Relaxed surfaces of Y6RuSe5 (C2/m)

Miller indices refer to the conventional cell with roughly a = 7.2 Å, b = 12.4 Å, c = 7.1 Å, beta = 109.5°. A slab's termination, or an adsorbate's site, needn't be the most stable one. Unless it was free, the lattice is the bulk crystal's, which may come from another functional.

A (131) slab (8 Ru, 40 Se and 48 Y atoms, net moment 13.6 μB), relaxed in r2SCAN:
96
Lattice="12.3883 0 0 -4.1065 16.4741 0 0 0 24.5008" pbc="T T F"
Se 10.318 6.209 7.734
Se 2.071 14.446 7.734
Se 10.253 2.019 7.779
Se 2.09 2.112 7.794
Se 2.033 6.208 7.763
Ru 6.166 6.171 7.783
Se 2.006 10.256 7.779
Se 6.23 10.349 7.794
Ru -2.081 14.408 7.783
Se 6.174 14.445 7.763
Se 6.153 1.968 7.912
Se -2.094 10.205 7.912
Y 4.307 4.277 7.96
Y 8.057 4.267 7.968
Y 4.288 8.062 7.965
Y 8.055 8.063 7.975
Y -0.191 12.504 7.968
Y 8.448 12.514 7.96
Y -3.959 16.299 7.965
Y -0.192 16.3 7.975
Y -0.015 8.229 8.121
Y 4.126 16.466 8.121
Y -0.035 4.11 8.253
Y 4.106 12.347 8.253
Y 6.176 6.181 10.512
Y -2.071 14.418 10.512
Se 8.295 0.072 10.849
Y 1.867 2.195 10.757
Y 10.433 2.175 10.754
Ru -0.04 4.101 10.828
Se 4.1 4.116 10.804
Se 8.232 4.131 10.797
Y 1.871 6.029 10.771
Y 10.445 6.078 10.754
Se 8.233 8.23 10.801
Se 0.047 8.309 10.849
Y 2.186 10.412 10.754
Y 6.008 10.432 10.757
Ru 4.101 12.338 10.828
Se -0.015 12.368 10.797
Se 8.241 12.353 10.804
Y 2.198 14.315 10.754
Y 6.012 14.266 10.771
Se -0.015 16.467 10.801
Se 4.064 8.161 10.852
Se 8.205 16.398 10.852
Y 6.169 2.048 10.968
Y -2.078 10.285 10.968
Y 0 4.124 13.533
Y 4.141 12.361 13.533
Se 6.246 6.248 13.649
Se -2.001 14.485 13.649
Y 4.297 0.143 13.73
Y 8.112 0.094 13.747
Se 10.325 2.041 13.704
Se 2.069 2.056 13.697
Ru 6.208 2.071 13.673
Y 4.301 3.977 13.744
Y 8.124 3.997 13.746
Se 10.262 6.1 13.652
Se 2.077 6.179 13.7
Y -0.136 8.331 13.747
Y 8.438 8.38 13.73
Ru -2.039 10.308 13.673
Se 2.078 10.278 13.704
Se 6.21 10.293 13.697
Y -0.124 12.234 13.746
Y 8.442 12.214 13.744
Se 2.015 14.337 13.652
Se 6.218 14.416 13.7
Y 4.134 8.228 13.989
Y 8.274 16.465 13.989
Y 6.204 2.062 16.248
Y -2.044 10.299 16.248
Y 10.325 6.18 16.38
Y 2.077 14.417 16.38
Y 1.862 1.895 16.541
Y 10.5 1.905 16.533
Y 2.255 6.346 16.526
Y 6.021 6.347 16.536
Y 2.253 10.142 16.533
Y 6.003 10.132 16.541
Y -2.226 14.584 16.536
Y 6.396 14.583 16.526
Se 0.015 4.204 16.588
Se 4.156 12.441 16.588
Ru 0.003 0.001 16.717
Se 4.079 4.06 16.706
Se 8.304 4.153 16.722
Ru 4.144 8.238 16.717
Se 8.277 8.201 16.737
Se 8.22 12.297 16.706
Se 0.056 12.39 16.722
Se 0.029 16.438 16.737
Se -0.008 8.2 16.767
Se 4.133 16.437 16.767

A (10-1) slab (8 Ru, 40 Se and 48 Y atoms, net moment 5.2 μB), relaxed in r2SCAN:
96
Lattice="14.8708 0 0 -5.6785 13.7434 0 0 0 24.4881" pbc="T T F"
Se 2.851 0.651 7.76
Se -0.488 2.884 7.76
Se 5.196 3.942 7.766
Ru 10.897 5.176 7.785
Se 1.658 6.308 7.766
Se 7.447 7.523 7.76
Se 4.108 9.756 7.76
Se 9.792 10.814 7.766
Ru 0.622 12.048 7.785
Se 6.254 13.18 7.766
Se 8.597 1.738 7.927
Se -1.678 8.61 7.927
Y 5.768 0.923 7.979
Y 11.418 2.557 7.97
Y 8.276 4.658 7.971
Y -1.351 5.685 7.98
Y 10.365 7.795 7.979
Y 1.144 9.429 7.97
Y -1.998 11.53 7.971
Y 3.245 12.556 7.98
Y 2.335 3.492 8.107
Y 6.931 10.364 8.107
Y 4.585 6.857 8.227
Y 9.182 13.729 8.227
Y 10.896 5.173 10.532
Y 0.621 12.045 10.532
Y 5.126 4.201 10.748
Y 1.925 6.341 10.748
Y 9.722 11.072 10.748
Y 6.522 13.212 10.748
Y 2.642 0.531 10.771
Se 5.625 1.199 10.795
Se 11.436 2.308 10.795
Y -0.517 2.645 10.771
Se 8.041 4.579 10.796
Se -1.039 5.655 10.795
Ru 4.587 6.858 10.81
Y 7.238 7.403 10.771
Se 10.221 8.07 10.795
Se 1.162 9.18 10.795
Y 4.079 9.516 10.771
Se -2.233 11.45 10.796
Se 3.557 12.527 10.795
Ru 9.183 13.73 10.81
Se 2.293 3.427 10.893
Se 6.889 10.299 10.893
Y 8.574 1.701 10.988
Y -1.701 8.573 10.988
Y 0.006 0.008 13.5
Y 4.602 6.879 13.5
Se 10.883 5.154 13.595
Se 0.608 12.026 13.595
Se 2.955 0.51 13.693
Y 5.937 1.178 13.717
Ru 8.589 1.723 13.678
Y 11.25 2.24 13.74
Se -0.656 2.925 13.693
Se 5.134 4.002 13.692
Y 8.05 4.38 13.74
Y -1.178 5.936 13.717
Se 1.739 6.273 13.693
Se 7.551 7.382 13.693
Y 10.533 8.05 13.717
Ru -1.686 8.595 13.678
Y 0.976 9.112 13.74
Se 3.94 9.797 13.693
Se 9.73 10.874 13.692
Y -2.225 11.252 13.74
Y 3.418 12.808 13.717
Se 6.335 13.144 13.693
Y 2.28 3.408 13.956
Y 6.876 10.279 13.956
Y 8.59 1.724 16.261
Y -1.684 8.595 16.261
Y 10.841 5.089 16.381
Y 0.566 11.96 16.381
Y 2.811 0.786 16.509
Y -0.345 2.896 16.508
Y 4.899 3.922 16.517
Y 1.757 6.024 16.518
Y 7.407 7.658 16.509
Y 4.252 9.768 16.508
Y 9.495 10.794 16.517
Y 6.353 12.896 16.518
Se 4.579 6.843 16.561
Se 9.175 13.714 16.561
Se 5.729 1.058 16.728
Se 11.517 2.273 16.722
Ru 2.279 3.404 16.703
Se 7.98 4.639 16.722
Se -1.207 5.697 16.728
Se 10.325 7.93 16.728
Se 1.243 9.145 16.722
Ru 6.875 10.276 16.703
Se -2.295 11.51 16.722
Se 3.389 12.568 16.728

A (11-1) slab (4 Ru, 20 Se and 24 Y atoms, net moment 6.5 μB), relaxed in r2SCAN:
48
Lattice="7.141 0 0 -2.3317 15.8193 0 0 0 25.4407" pbc="T T F"
Y 3.758 7.46 7.817
Y -0.978 15.37 7.817
Se 3.618 1.067 8.287
Se 5.028 5.015 8.341
Se -1.118 8.977 8.287
Se 0.292 12.924 8.341
Y 5.956 2.364 9.31
Y 0.161 6.588 9.333
Y 1.22 10.274 9.31
Y 2.565 14.497 9.333
Ru 2.423 7.902 9.982
Ru -2.313 15.812 9.982
Se 1.109 3.974 10.21
Se 3.513 11.884 10.21
Y 2.172 1.37 10.819
Y 3.49 5.53 10.796
Y 4.577 9.279 10.819
Y -1.246 13.439 10.796
Se 4.68 2.888 11.822
Se -0.056 10.798 11.822
Se 5.953 6.845 11.875
Se 1.216 14.755 11.875
Y 6.061 0.333 12.513
Y 1.324 8.243 12.513
Y -0.1 4.325 12.928
Y 2.304 12.235 12.928
Se 1.28 1.77 13.618
Se 2.412 5.723 13.566
Se 3.685 9.68 13.618
Se 4.817 13.633 13.566
Y 3.789 3.289 14.621
Y 4.875 7.038 14.645
Y -0.948 11.198 14.621
Y 0.139 14.948 14.645
Se 4.852 0.684 15.231
Se 0.115 8.593 15.231
Ru 5.942 4.666 15.459
Ru 1.205 12.575 15.459
Y 0.004 2.294 16.131
Y 1.063 5.98 16.108
Y 2.409 10.203 16.131
Y 3.468 13.89 16.108
Se 3.337 7.553 17.1
Se -1.4 15.463 17.1
Se 2.342 3.591 17.154
Se 4.747 11.501 17.154
Y 4.607 5.108 17.624
Y -0.129 13.017 17.624

A (010) slab (4 Ru, 20 Se and 24 Y atoms, net moment 7.9 μB), relaxed in r2SCAN:
48
Lattice="7.1335 0 0 -2.4006 13.5086 0 0 0 25.8119" pbc="T T F"
Se 3.567 0.001 7.701
Se 1.184 3.378 7.71
Se -1.2 6.755 7.701
Se 3.55 10.132 7.71
Y 6.046 1.547 8.068
Y 3.455 5.208 8.068
Y 1.279 8.301 8.068
Y -1.312 11.963 8.068
Y 2.22 1.566 9.716
Y 0.148 5.189 9.716
Y 4.586 8.32 9.716
Y 2.515 11.944 9.716
Ru 0 0 9.83
Se 4.751 3.378 9.828
Ru 2.367 6.755 9.83
Se -0.016 10.132 9.828
Y 6.02 1.559 11.771
Se 1.184 3.378 11.83
Y 3.482 5.196 11.771
Y 1.252 8.314 11.771
Se 3.55 10.132 11.83
Y -1.285 11.95 11.771
Se 3.567 0 11.962
Se -1.2 6.755 11.962
Se 4.751 3.377 13.85
Se -0.016 10.132 13.85
Se 0.001 0 13.981
Y 2.299 1.819 14.04
Y 0.069 4.936 14.041
Se 2.367 6.755 13.981
Y 4.665 8.573 14.04
Y 2.436 11.691 14.041
Se 3.567 0 15.983
Ru 1.184 3.378 15.982
Se -1.2 6.755 15.983
Ru 3.551 10.132 15.982
Y 6.098 1.812 16.096
Y 3.403 4.943 16.096
Y 1.331 8.566 16.096
Y -1.364 11.697 16.096
Y 2.272 1.831 17.744
Y 0.096 4.924 17.744
Y 4.638 8.585 17.744
Y 2.462 11.678 17.744
Se 0.001 0 18.102
Se 4.751 3.377 18.111
Se 2.367 6.755 18.102
Se -0.016 10.132 18.111
